Relaxed structures from a DFT study of interstitial Pt in GaN (P63mc)

They can include metastable forms, forms that only their symmetry keeps from distorting, and reference structures, such as a clean host or a free molecule. Many lattices were held, and may come from another functional. Learned potentials proposed many of the starting structures, and made any amorphous part.

A supercell with the defect (78 Ga, 78 N and 1 Pt atoms), relaxed in r2SCAN:
157
Lattice="11.1438 -2.7574 5.1846 -1.592 -8.2721 10.3692 6.3679 -5.5148 -10.3692" pbc="T T T"
N 7.96 -6.437 -8.412
Ga 6.37 -7.36 -7.771
N 6.385 -7.362 -5.823
N 9.578 -7.314 -5.825
N 12.739 -7.344 -5.837
N 4.816 -4.659 -5.817
Ga 6.373 -9.193 -5.195
Ga 9.603 -9.133 -5.176
Ga 4.794 -6.466 -5.186
Ga 7.968 -6.435 -5.188
Ga 11.161 -6.413 -5.185
N 6.369 -9.198 -3.238
N 9.559 -9.19 -3.225
N 12.735 -9.187 -3.225
N 15.917 -9.194 -3.204
N 4.779 -6.438 -3.235
N 7.957 -6.439 -3.234
N 11.141 -6.433 -3.228
N 3.173 -3.68 -3.234
N 6.361 -3.674 -3.238
Ga 4.775 -10.11 -2.601
Ga 7.961 -10.094 -2.573
Ga 11.148 -10.105 -2.586
Ga 14.324 -10.106 -2.579
Ga 6.365 -7.36 -2.599
Ga 9.546 -7.354 -2.595
Ga 15.921 -7.352 -2.576
Ga 12.736 -7.347 -2.596
Ga 4.773 -4.598 -2.602
Ga 7.947 -4.601 -2.604
N 4.783 -10.122 -0.656
N 3.196 -7.348 -0.665
N 10.881 -4.737 -0.652
N 4.747 -4.595 -0.652
N 7.873 -4.615 -0.65
N 6.36 -12.875 -0.634
N 7.944 -10.129 -0.632
N 11.14 -10.115 -0.635
N 14.315 -10.094 -0.632
N 6.355 -7.366 -0.649
N 9.495 -7.412 -0.645
N 12.719 -7.347 -0.636
N 3.183 -1.836 -0.637
Ga 7.95 -11.962 0
Ga 11.138 -11.953 0.001
Ga 4.773 -11.95 0.007
Ga 14.302 -11.921 0.008
Ga 3.202 -9.184 -0.034
Ga 6.36 -9.198 0.001
Ga 9.531 -9.233 0.003
Ga 12.729 -9.189 0.001
Ga 11.069 -6.552 0.013
Ga 14.367 -6.499 0
Ga 4.777 -6.431 -0.012
Ga 7.932 -6.449 -0.001
Ga 3.172 -3.672 0.004
Ga 6.316 -3.677 0.002
Ga 9.398 -3.678 0.014
Ga 1.587 -0.925 0.006
N 9.553 -14.701 1.946
N 7.955 -11.956 1.948
N 11.144 -11.949 1.95
N 3.228 -9.175 1.899
N 6.38 -9.19 1.947
N 12.734 -9.185 1.95
N 1.632 -6.408 1.904
N 4.801 -6.418 1.934
N 6.357 -3.671 1.95
N 4.775 -11.948 1.958
N 14.323 -11.946 1.955
N 9.55 -9.205 1.951
N 7.959 -6.433 1.951
N 11.121 -6.449 1.965
N 3.189 -3.665 1.951
N 9.523 -3.688 1.968
Ga 6.366 -12.872 2.596
Ga 9.549 -12.867 2.583
Ga 12.735 -12.867 2.588
Ga 4.788 -10.106 2.594
Ga 7.958 -10.123 2.587
Ga 11.148 -10.112 2.586
Ga 14.33 -10.105 2.58
Ga 6.37 -7.356 2.591
Ga 9.529 -7.377 2.598
Ga 12.729 -7.351 2.597
Ga 3.211 -7.341 2.564
Ga 1.607 -4.595 2.606
Ga 4.771 -4.59 2.594
Ga 7.924 -4.601 2.606
Ga 3.188 -1.83 2.593
Ga 6.362 -1.834 2.585
Ga 11.018 -4.667 2.751
N 2.047 -10.374 4.387
N 14.336 -15.635 4.544
N 6.383 -12.875 4.546
N 9.557 -12.861 4.528
N 12.747 -12.868 4.534
N 4.917 -10.12 4.541
N 8 -10.122 4.531
N 11.164 -10.102 4.533
Pt 1.132 -8.544 4.482
N 9.559 -7.351 4.543
N 3.301 -7.292 4.517
N 6.413 -7.346 4.545
N 12.73 -7.339 4.54
N 4.806 -4.565 4.546
N 1.66 -4.484 4.548
N 7.962 -4.589 4.554
N 11.108 -4.621 4.649
Ga 12.741 -14.712 5.158
Ga 4.79 -11.957 5.174
Ga 7.969 -11.952 5.18
Ga 11.147 -11.947 5.153
Ga 3.38 -9.208 5.234
Ga 6.448 -9.182 5.194
Ga 9.565 -9.192 5.162
Ga 12.759 -9.182 5.157
Ga 11.141 -6.467 5.232
Ga 4.848 -6.395 5.189
Ga 7.982 -6.425 5.196
Ga 1.679 -6.269 5.239
Ga 6.382 -3.655 5.193
Ga 9.529 -3.666 5.231
N 12.736 -14.748 7.092
N 7.95 -11.951 7.138
N 11.128 -11.956 7.09
N 6.376 -9.188 7.148
N 9.518 -9.173 7.097
N 4.787 -6.427 7.141
N 7.961 -6.424 7.144
N 3.205 -9.196 7.167
N 11.145 -6.451 7.17
N 1.598 -6.42 7.17
Ga 12.791 -12.903 7.684
Ga 11.143 -10.045 7.691
Ga 9.552 -12.862 7.765
Ga 1.602 -10.122 7.782
Ga 4.796 -10.12 7.796
Ga 7.966 -10.115 7.776
Ga 9.543 -7.354 7.797
Ga -0.008 -7.34 7.786
Ga 3.196 -7.348 7.779
Ga 6.375 -7.35 7.783
N 11.14 -9.594 9.58
N 4.773 -10.112 9.742
N 7.947 -10.122 9.737
N 3.181 -7.353 9.73
N 6.36 -7.351 9.734
N 9.509 -7.29 9.741
Ga 3.18 -9.188 10.369
Ga 6.359 -9.184 10.373
Ga 9.512 -9.128 10.374
Ga 10.609 -12.247 10.742
N 6.369 -9.193 12.322
N 9.542 -9.2 12.323
N 11.029 -12.014 12.541
Ga 7.954 -10.115 12.968
